Relaxed surfaces of Ca5LaPd6 (Cmmm)

Miller indices refer to the conventional cell with roughly a = 5.0 Å, b = 15.0 Å, c = 7.1 Å. A slab's termination, or an adsorbate's site, needn't be the most stable one. Unless it was free, the lattice is the bulk crystal's, which may come from another functional.

A (010) slab (Ca5LaPd6), relaxed in RPBE:
12
Lattice="5.1268 0 0 0 7.2549 0 0 0 20.8869" pbc="T T F"
Ca 0 3.627 7.766
Ca 0 0 7.928
Pd 2.563 1.857 8.093
Pd 2.563 5.398 8.093
Ca 2.563 0 10.443
Pd 0 1.856 10.443
La 2.563 3.627 10.443
Pd 0 5.399 10.443
Pd 2.563 1.857 12.794
Pd 2.563 5.398 12.794
Ca 0 0 12.959
Ca 0 3.627 13.121

A (010) slab with H added as an adsorbate (Ca5HLaPd6), relaxed in RPBE with the first 8 atoms held:
13
Lattice="5.1268 0 0 0 7.2549 0 0 0 20.8869" pbc="T T F"
Ca 0 3.627 6.516
Ca 0 0 6.678
Pd 2.563 1.857 6.843
Pd 2.563 5.398 6.843
Ca 2.563 0 9.193
Pd 0 1.856 9.193
La 2.563 3.627 9.193
Pd 0 5.399 9.193
Ca 0 0 11.735
Pd 2.563 1.763 11.652
Pd 2.563 5.492 11.652
Ca 0 3.627 11.834
H 2.563 3.627 11.871

A (010) slab with H added as an adsorbate (Ca5HLaPd6), relaxed in RPBE with the first 8 atoms held:
13
Lattice="5.1268 0 0 0 7.2549 0 0 0 20.8869" pbc="T T F"
Ca 0 3.627 6.516
Ca 0 0 6.678
Pd 2.563 1.857 6.843
Pd 2.563 5.398 6.843
Ca 2.563 0 9.193
Pd 0 1.856 9.193
La 2.563 3.627 9.193
Pd 0 5.399 9.193
Pd 2.692 1.867 11.515
Pd 2.816 5.446 11.507
Ca 0.143 0.007 11.759
Ca 0.135 3.66 11.896
H 1.524 5.475 12.66

A (010) slab with CO added as an adsorbate (CCa5LaOPd6), relaxed in RPBE with the first 8 atoms held:
14
Lattice="5.1268 0 0 0 7.2549 0 0 0 20.8869" pbc="T T F"
Ca 0 3.627 6.516
Ca 0 0 6.678
Pd 2.563 1.857 6.843
Pd 2.563 5.398 6.843
Ca 2.563 0 9.193
Pd 0 1.856 9.193
La 2.563 3.627 9.193
Pd 0 5.399 9.193
Ca 0.031 0 11.704
Pd 2.58 1.752 11.672
Pd 2.58 5.503 11.672
Ca 4.996 3.627 11.93
C 2.476 3.627 12.676
O 1.614 3.627 13.573

A (010) slab with CO added as an adsorbate (CCa5LaOPd6), relaxed in RPBE with the first 8 atoms held:
14
Lattice="5.1268 0 0 0 7.2549 0 0 0 20.8869" pbc="T T F"
Ca 0 3.627 6.516
Ca 0 0 6.678
Pd 2.563 1.857 6.843
Pd 2.563 5.398 6.843
Ca 2.563 0 9.193
Pd 0 1.856 9.193
La 2.563 3.627 9.193
Pd 0 5.399 9.193
Pd 2.586 1.824 11.657
Pd 2.586 5.431 11.657
Ca 0.038 3.627 11.845
Ca 5.021 0 11.875
C 2.54 0 12.819
O 1.607 0 13.627

A (010) slab with CO added as an adsorbate (CCa5LaOPd6), relaxed in RPBE with the first 8 atoms held:
14
Lattice="5.1268 0 0 0 7.2549 0 0 0 20.8869" pbc="T T F"
Ca 0 3.627 6.516
Ca 0 0 6.678
Pd 2.563 1.857 6.843
Pd 2.563 5.398 6.843
Ca 2.563 0 9.193
Pd 0 1.856 9.193
La 2.563 3.627 9.193
Pd 0 5.399 9.193
Ca 0.012 0 11.72
Pd 2.598 1.583 11.741
Pd 2.598 5.672 11.741
Ca 0.063 3.627 11.859
C 2.641 0 13.136
O 2.32 0 14.288
